Relaxed structures from a DFT study of Rh on Si's site at the 30° Shockley partial in Si (Fd-3m)

They can include metastable forms and reference structures, such as a clean host or a free molecule. Learned potentials proposed many of the starting structures, and made any amorphous part.

The defect in the perfect supercell (RhSi575, charge +1), relaxed in r2SCAN:
576
Lattice="20.0042 -18.8602 0 20.0042 18.8602 0 0 0 15.3993" pbc="T T T"
Si 20.005 -16.501 0
Si 22.228 -15.716 0
Si 15.559 -13.36 0
Si 22.228 -13.358 0
Si 17.782 -12.574 0
Si 24.451 -12.573 0
Si 11.114 -10.216 0
Si 17.782 -10.216 0
Si 24.45 -10.216 -0.001
Si 13.337 -9.431 0
Si 20.005 -9.429 0
Si 26.676 -9.43 0.001
Si 13.336 -7.073 0
Si 20.005 -7.072 0
Si 8.891 -6.288 0
Si 15.559 -6.287 0
Si 22.229 -6.285 0
Si 28.912 -6.276 0.006
Si 8.891 -3.93 0
Si 15.559 -3.929 0
Si 22.225 -3.928 0
Si 28.888 -3.924 0
Si 35.568 -3.924 0.005
Si 31.113 -3.161 0.007
Si 4.446 -3.144 0
Si 11.114 -3.144 0
Si 17.781 -3.142 0
Si 24.447 -3.141 0
Si 4.446 -0.786 0
Si 11.113 -0.787 0
Si 17.781 -0.785 0
Si 24.448 -0.784 0
Si 37.788 -0.784 0.001
Si 0.003 0.002 0
Si 6.669 -0.001 0
Si 13.336 -0.001 0
Si 20.003 0.001 0
Si 26.67 0.001 0.001
Si 33.342 -0.003 0.002
Si 6.668 2.357 0
Si 13.336 2.357 0
Si 20.004 2.358 0
Si 26.672 2.359 0
Si 33.341 2.358 -0.001
Si 8.89 3.141 0
Si 15.558 3.142 0.001
Si 22.226 3.144 0
Si 28.895 3.141 0
Si 35.564 3.142 0
Si 8.89 5.499 0.001
Si 15.56 5.5 0.001
Si 22.227 5.501 0
Si 28.896 5.5 0
Si 11.112 6.28 0
Si 17.782 6.285 0
Si 24.45 6.287 0
Si 31.118 6.286 0
Si 11.11 8.638 0.005
Si 17.785 8.642 0
Si 24.45 8.644 0
Si 20.006 9.43 0
Si 26.673 9.429 0
Si 20.005 11.787 0.001
Si 26.672 11.787 0
Si 22.228 12.574 0
Si 22.228 14.931 0
Si 17.788 15.72 0.001
Si 18.894 -15.716 1.925
Si 18.894 -13.358 1.925
Si 25.56 -13.361 1.925
Si 14.448 -12.574 1.925
Si 21.117 -12.573 1.925
Si 14.448 -10.216 1.924
Si 21.117 -10.215 1.924
Si 27.782 -10.219 1.927
Si 10.003 -9.431 1.925
Si 16.671 -9.43 1.925
Si 23.34 -9.429 1.925
Si 10.002 -7.073 1.925
Si 16.671 -7.072 1.925
Si 23.344 -7.073 1.921
Si 30.003 -7.077 1.93
Si 12.225 -6.287 1.925
Si 18.894 -6.285 1.925
Si 25.57 -6.284 1.924
Si 32.215 -6.277 1.916
Si 5.557 -3.93 1.925
Si 12.225 -3.93 1.925
Si 18.892 -3.928 1.925
Si 25.559 -3.928 1.924
Si 32.233 -3.924 1.931
Si 7.78 -3.144 1.925
Si 14.447 -3.144 1.925
Si 21.115 -3.142 1.925
Si 27.78 -3.141 1.928
Si 34.454 -3.139 1.928
Si 1.112 -0.786 1.925
Si 7.779 -0.787 1.925
Si 14.447 -0.786 1.925
Si 21.115 -0.785 1.925
Si 27.783 -0.784 1.924
Si 34.455 -0.783 1.927
Si 3.335 0 1.925
Si 10.002 -0.001 1.925
Si 16.669 0.001 1.925
Si 23.337 0.001 1.925
Si 30.007 -0.008 1.924
Si 36.677 0.002 1.926
Si 3.334 2.357 1.925
Si 10.002 2.357 1.925
Si 16.67 2.358 1.925
Si 23.338 2.358 1.925
Si 30.009 2.353 1.921
Si 36.676 2.359 1.925
Si 5.556 3.142 1.925
Si 12.224 3.141 1.925
Si 18.892 3.144 1.925
Si 25.56 3.144 1.925
Si 32.23 3.142 1.925
Si 12.224 5.499 1.926
Si 18.893 5.501 1.925
Si 25.561 5.501 1.925
Si 32.23 5.5 1.924
Si 7.778 6.284 1.926
Si 14.442 6.291 1.919
Si 21.116 6.287 1.925
Si 27.784 6.285 1.925
Si 21.116 8.644 1.925
Si 27.784 8.643 1.925
Si 14.447 8.655 1.925
Si 9.999 9.427 1.928
Si 16.669 9.431 1.921
Si 23.339 9.43 1.925
Si 16.661 11.785 1.925
Si 23.338 11.787 1.926
Si 18.887 12.577 1.919
Si 25.561 12.573 1.925
Si 18.894 14.932 1.926
Si 21.118 15.717 1.925
Si 20.005 -16.502 3.85
Si 22.227 -15.717 3.85
Si 15.56 -13.358 3.85
Si 22.227 -13.359 3.85
Si 17.783 -12.572 3.85
Si 24.449 -12.574 3.85
Si 11.115 -10.217 3.85
Si 17.783 -10.215 3.849
Si 24.449 -10.217 3.85
Si 13.337 -9.43 3.85
Si 20.006 -9.429 3.849
Si 13.337 -7.073 3.85
Si 20.007 -7.072 3.848
Si 15.56 -6.286 3.85
Si 22.231 -6.285 3.848
Si 8.891 -3.93 3.85
Si 15.559 -3.929 3.85
Si 22.227 -3.929 3.849
Si 28.895 -3.929 3.85
Si 4.446 -3.144 3.85
Si 11.113 -3.144 3.85
Si 4.445 -0.787 3.85
Si 11.113 -0.786 3.85
Si 24.45 -0.785 3.849
Si 0.002 0.001 3.85
Si 6.668 -0.001 3.85
Si 13.336 -0.001 3.85
Si 6.667 2.356 3.85
Si 13.335 2.357 3.85
Si 26.673 2.358 3.85
Si 8.89 3.141 3.85
Si 15.556 3.147 3.848
Si 28.896 3.139 3.848
Si 15.556 5.508 3.848
Si 28.897 5.498 3.848
Si 17.78 6.288 3.849
Si 31.119 6.286 3.85
Si 17.78 8.645 3.85
Si 13.331 9.431 3.849
Si 20.003 9.431 3.849
Si 13.34 11.785 3.847
Si 19.997 11.787 3.848
Si 15.557 12.578 3.849
Si 22.223 12.574 3.848
Si 22.227 14.931 3.85
Si 26.671 -9.431 3.85
Si 26.672 -7.074 3.851
Si 8.89 -6.288 3.85
Si 28.892 -6.285 3.853
Si 35.566 -3.926 3.851
Si 17.781 -3.142 3.85
Si 24.449 -3.143 3.85
Si 31.116 -3.141 3.853
Si 17.781 -0.784 3.85
Si 31.12 -0.784 3.851
Si 37.788 -0.784 3.85
Si 20.003 0.001 3.85
Si 26.672 0.001 3.85
Si 33.342 0.002 3.851
Si 20.004 2.359 3.85
Si 33.342 2.359 3.85
Si 22.226 3.144 3.85
Si 35.565 3.145 3.85
Si 8.889 5.499 3.85
Si 22.227 5.501 3.85
Si 11.112 6.284 3.85
Si 24.45 6.287 3.85
Si 11.111 8.641 3.851
Si 24.45 8.644 3.85
Si 26.673 9.428 3.85
Si 26.671 11.786 3.851
Si 17.784 15.719 3.85
Si 18.894 -15.716 5.775
Si 18.893 -13.358 5.775
Si 25.56 -13.361 5.774
Si 14.449 -12.573 5.775
Si 21.116 -12.573 5.775
Si 14.449 -10.215 5.775
Si 21.116 -10.216 5.774
Si 27.782 -10.218 5.774
Si 10.003 -9.431 5.775
Si 16.672 -9.429 5.775
Si 23.338 -9.43 5.774
Si 10.002 -7.074 5.775
Si 16.673 -7.072 5.775
Si 23.338 -7.073 5.774
Si 30.005 -7.075 5.774
Si 12.225 -6.287 5.775
Si 18.897 -6.286 5.775
Si 25.559 -6.285 5.774
Si 32.222 -6.282 5.775
Si 5.556 -3.93 5.775
Si 12.225 -3.93 5.775
Si 18.893 -3.928 5.774
Si 25.561 -3.929 5.774
Si 32.231 -3.927 5.774
Si 7.779 -3.145 5.775
Si 14.447 -3.143 5.775
Si 21.115 -3.143 5.774
Si 27.782 -3.142 5.774
Si 34.453 -3.14 5.775
Si 1.112 -0.785 5.775
Si 7.779 -0.787 5.774
Si 14.447 -0.786 5.775
Si 21.116 -0.785 5.774
Si 27.784 -0.785 5.775
Si 34.454 -0.783 5.775
Si 3.335 0 5.775
Si 10.002 -0.002 5.774
Si 16.668 0.004 5.775
Si 23.338 0 5.775
Si 30.006 0.001 5.775
Si 36.676 0.002 5.775
Si 3.334 2.357 5.775
Si 10.001 2.356 5.774
Si 16.668 2.364 5.775
Si 23.339 2.358 5.775
Si 30.008 2.358 5.775
Si 36.676 2.359 5.775
Si 5.556 3.142 5.775
Si 12.224 3.142 5.775
Si 18.891 3.145 5.775
Si 25.561 3.143 5.775
Si 32.23 3.144 5.775
Si 12.223 5.499 5.775
Si 18.891 5.503 5.775
Si 25.562 5.501 5.775
Si 32.23 5.502 5.775
Si 7.778 6.285 5.775
Si 14.444 6.288 5.775
Si 21.114 6.288 5.775
Si 27.785 6.283 5.775
Si 14.447 8.646 5.775
Si 21.114 8.645 5.775
Si 27.785 8.641 5.775
Si 9.999 9.429 5.774
Si 16.668 9.432 5.775
Si 23.337 9.43 5.775
Si 16.669 11.787 5.775
Si 23.332 11.787 5.775
Si 18.89 12.576 5.775
Si 25.557 12.573 5.775
Si 18.894 14.933 5.775
Si 21.117 15.718 5.775
Si 20.005 -16.502 7.7
Si 22.227 -15.717 7.7
Si 15.56 -13.358 7.7
Si 22.227 -13.359 7.699
Si 17.783 -12.572 7.7
Si 24.449 -12.574 7.699
Si 11.114 -10.217 7.7
Si 17.783 -10.215 7.7
Si 24.449 -10.217 7.699
Si 13.337 -9.43 7.7
Si 20.006 -9.429 7.7
Si 26.671 -9.431 7.698
Si 13.337 -7.073 7.699
Si 20.007 -7.072 7.701
Si 26.672 -7.074 7.698
Si 8.89 -6.288 7.699
Si 15.56 -6.287 7.699
Si 22.231 -6.285 7.701
Si 28.892 -6.285 7.695
Si 8.891 -3.93 7.699
Si 15.559 -3.929 7.699
Si 22.227 -3.929 7.7
Si 28.895 -3.929 7.699
Si 35.566 -3.926 7.698
Si 4.446 -3.144 7.7
Si 11.113 -3.144 7.7
Si 17.781 -3.142 7.699
Si 24.448 -3.142 7.699
Si 31.115 -3.141 7.696
Si 4.445 -0.787 7.7
Si 11.113 -0.786 7.699
Si 17.781 -0.784 7.699
Si 24.45 -0.785 7.7
Si 31.12 -0.784 7.699
Si 37.788 -0.784 7.699
Si 0.002 0.001 7.699
Si 6.668 -0.001 7.7
Si 13.336 -0.001 7.7
Si 20.004 0.001 7.699
Si 26.672 0.001 7.699
Si 33.342 0.002 7.699
Si 6.667 2.356 7.699
Si 13.335 2.357 7.699
Si 20.004 2.358 7.699
Si 26.673 2.358 7.7
Si 33.342 2.359 7.699
Si 8.89 3.141 7.699
Si 15.556 3.147 7.702
Si 22.226 3.144 7.699
Si 28.896 3.139 7.701
Si 35.565 3.145 7.699
Si 8.889 5.499 7.699
Si 15.556 5.508 7.702
Si 22.227 5.501 7.699
Si 28.897 5.498 7.701
Si 11.112 6.284 7.699
Si 17.78 6.288 7.701
Si 24.45 6.287 7.699
Si 31.119 6.286 7.7
Si 11.111 8.641 7.698
Si 17.78 8.645 7.7
Si 24.45 8.644 7.699
Si 13.331 9.431 7.701
Si 20.003 9.431 7.701
Si 26.673 9.428 7.699
Si 13.34 11.785 7.703
Si 19.997 11.787 7.702
Si 26.671 11.786 7.699
Si 15.556 12.578 7.701
Si 22.223 12.574 7.702
Si 22.227 14.931 7.7
Si 17.784 15.719 7.699
Si 18.895 -15.715 9.624
Si 18.894 -13.358 9.625
Si 25.56 -13.361 9.624
Si 14.448 -12.574 9.625
Si 21.117 -12.573 9.625
Si 14.448 -10.216 9.625
Si 21.117 -10.215 9.625
Si 27.782 -10.219 9.622
Si 10.003 -9.431 9.624
Si 16.671 -9.43 9.625
Si 23.34 -9.429 9.624
Si 10.002 -7.073 9.624
Si 16.671 -7.072 9.625
Si 23.344 -7.073 9.628
Si 30.003 -7.077 9.618
Si 12.225 -6.287 9.624
Si 18.894 -6.285 9.625
Si 25.569 -6.284 9.625
Si 32.214 -6.276 9.634
Si 5.557 -3.93 9.624
Si 12.225 -3.93 9.624
Si 18.892 -3.928 9.624
Si 25.559 -3.928 9.624
Si 32.233 -3.924 9.618
Si 7.78 -3.144 9.624
Si 14.447 -3.144 9.624
Si 21.115 -3.142 9.624
Si 27.78 -3.14 9.62
Si 34.454 -3.139 9.622
Si 1.112 -0.785 9.624
Si 7.779 -0.786 9.624
Si 14.447 -0.786 9.624
Si 21.115 -0.785 9.624
Si 27.783 -0.784 9.625
Si 34.455 -0.783 9.622
Si 3.335 0 9.624
Si 10.002 -0.001 9.624
Si 16.669 0.001 9.624
Si 23.337 0.001 9.624
Si 30.007 -0.008 9.625
Si 36.677 0.002 9.624
Si 3.334 2.357 9.624
Si 10.002 2.357 9.624
Si 16.67 2.358 9.624
Si 23.338 2.358 9.624
Si 30.009 2.353 9.628
Si 36.676 2.359 9.624
Si 5.557 3.142 9.624
Si 12.224 3.141 9.624
Si 18.892 3.144 9.624
Si 25.56 3.144 9.624
Si 32.23 3.142 9.625
Si 12.224 5.499 9.623
Si 18.893 5.501 9.624
Si 25.561 5.501 9.624
Si 32.23 5.5 9.625
Si 7.778 6.284 9.623
Si 14.442 6.291 9.631
Si 21.116 6.287 9.624
Si 27.784 6.285 9.624
Si 21.116 8.644 9.624
Si 27.784 8.643 9.624
Si 14.447 8.655 9.625
Si 9.999 9.427 9.621
Si 16.669 9.431 9.628
Si 23.339 9.43 9.624
Si 16.66 11.785 9.625
Si 23.338 11.787 9.624
Si 18.887 12.577 9.631
Si 25.561 12.573 9.624
Si 18.894 14.932 9.623
Si 21.118 15.717 9.625
Si 20.005 -16.501 11.549
Si 22.229 -15.716 11.549
Si 15.559 -13.36 11.55
Si 22.228 -13.358 11.55
Si 17.782 -12.574 11.549
Si 24.452 -12.573 11.549
Si 11.114 -10.216 11.549
Si 17.782 -10.216 11.55
Si 13.337 -9.431 11.549
Si 20.005 -9.429 11.549
Si 26.676 -9.43 11.548
Si 13.336 -7.073 11.549
Si 20.005 -7.072 11.549
Si 8.891 -6.288 11.549
Si 15.559 -6.287 11.549
Si 22.229 -6.285 11.549
Si 28.911 -6.276 11.542
Si 8.891 -3.93 11.549
Si 15.559 -3.929 11.549
Si 22.225 -3.928 11.549
Si 28.888 -3.924 11.549
Si 35.568 -3.924 11.544
Si 31.113 -3.161 11.542
Si 4.447 -3.144 11.549
Si 11.114 -3.144 11.549
Si 17.781 -3.142 11.549
Si 24.447 -3.142 11.549
Si 4.446 -0.786 11.549
Si 11.113 -0.787 11.549
Si 17.781 -0.785 11.549
Si 24.448 -0.784 11.549
Si 37.788 -0.784 11.549
Si 0.003 0.002 11.55
Si 6.669 -0.001 11.549
Si 13.336 -0.001 11.549
Si 20.003 0.001 11.549
Si 26.67 0.002 11.549
Si 33.342 -0.003 11.548
Si 6.668 2.357 11.549
Si 13.336 2.357 11.549
Si 20.004 2.358 11.549
Si 26.672 2.359 11.549
Si 8.89 3.141 11.55
Si 15.558 3.142 11.549
Si 22.226 3.144 11.549
Si 28.895 3.141 11.549
Si 35.564 3.142 11.549
Si 8.889 5.499 11.548
Si 15.56 5.5 11.549
Si 22.227 5.501 11.549
Si 28.896 5.5 11.549
Si 11.112 6.28 11.549
Si 17.782 6.285 11.549
Si 24.45 6.287 11.549
Si 31.118 6.286 11.549
Si 11.11 8.638 11.544
Si 17.785 8.642 11.549
Si 24.45 8.644 11.549
Si 20.006 9.43 11.549
Si 26.673 9.429 11.549
Si 20.006 11.787 11.549
Si 26.672 11.787 11.549
Si 22.228 12.574 11.549
Si 22.228 14.931 11.549
Si 17.788 15.72 11.549
Si 24.45 -10.216 11.55
Si 26.678 -7.076 11.557
Si 31.123 -0.789 11.557
Si 33.341 2.358 11.55
Si 13.325 9.429 11.567
Si 13.32 11.798 11.578
Si 15.556 12.584 11.568
Si 18.892 -15.72 13.474
Si 18.892 -13.361 13.474
Si 25.564 -13.354 13.474
Si 14.448 -12.574 13.474
Si 21.116 -12.574 13.474
Si 14.448 -10.216 13.474
Si 21.115 -10.216 13.474
Si 27.784 -10.207 13.474
Si 10.003 -9.431 13.474
Si 16.671 -9.43 13.474
Si 23.339 -9.43 13.474
Si 10.002 -7.073 13.474
Si 16.671 -7.072 13.474
Si 23.339 -7.073 13.474
Si 30.037 -7.062 13.473
Si 12.225 -6.287 13.474
Si 18.894 -6.286 13.474
Si 25.563 -6.283 13.474
Rh 32.228 -6.284 13.476
Si 32.229 -3.958 13.474
Si 5.557 -3.93 13.474
Si 12.225 -3.93 13.474
Si 18.892 -3.928 13.474
Si 25.558 -3.927 13.474
Si 34.46 -3.161 13.474
Si 7.78 -3.144 13.474
Si 14.447 -3.144 13.474
Si 21.114 -3.142 13.474
Si 27.779 -3.14 13.474
Si 1.113 -0.784 13.474
Si 7.779 -0.787 13.474
Si 14.447 -0.786 13.474
Si 21.115 -0.785 13.474
Si 27.78 -0.784 13.474
Si 34.444 -0.788 13.474
Si 3.337 0.002 13.474
Si 10.002 -0.001 13.474
Si 16.669 0.001 13.474
Si 23.337 0.001 13.474
Si 30.004 -0.003 13.475
Si 36.675 -0.007 13.474
Si 3.336 2.36 13.474
Si 10.002 2.356 13.474
Si 16.67 2.359 13.474
Si 23.338 2.358 13.474
Si 30.007 2.357 13.474
Si 36.671 2.354 13.474
Si 5.56 3.146 13.474
Si 12.224 3.141 13.474
Si 18.893 3.143 13.474
Si 25.56 3.144 13.474
Si 32.229 3.142 13.474
Si 12.225 5.5 13.474
Si 18.894 5.5 13.474
Si 25.561 5.501 13.474
Si 32.23 5.501 13.474
Si 7.787 6.29 13.474
Si 14.448 6.281 13.474
Si 21.116 6.286 13.474
Si 27.784 6.285 13.474
Si 14.455 8.639 13.474
Si 21.117 8.644 13.474
Si 27.784 8.643 13.474
Si 10.022 9.428 13.474
Si 16.674 9.428 13.474
Si 23.339 9.43 13.474
Si 16.678 11.783 13.474
Si 23.338 11.787 13.474
Si 18.899 12.575 13.474
Si 25.561 12.573 13.474
Si 18.895 14.932 13.474
Si 21.118 15.718 13.474
Si 26.678 -7.075 15.391
Si 31.123 -0.789 15.392
Si 13.326 9.428 15.381
Si 13.323 11.797 15.372
Si 15.557 12.584 15.382
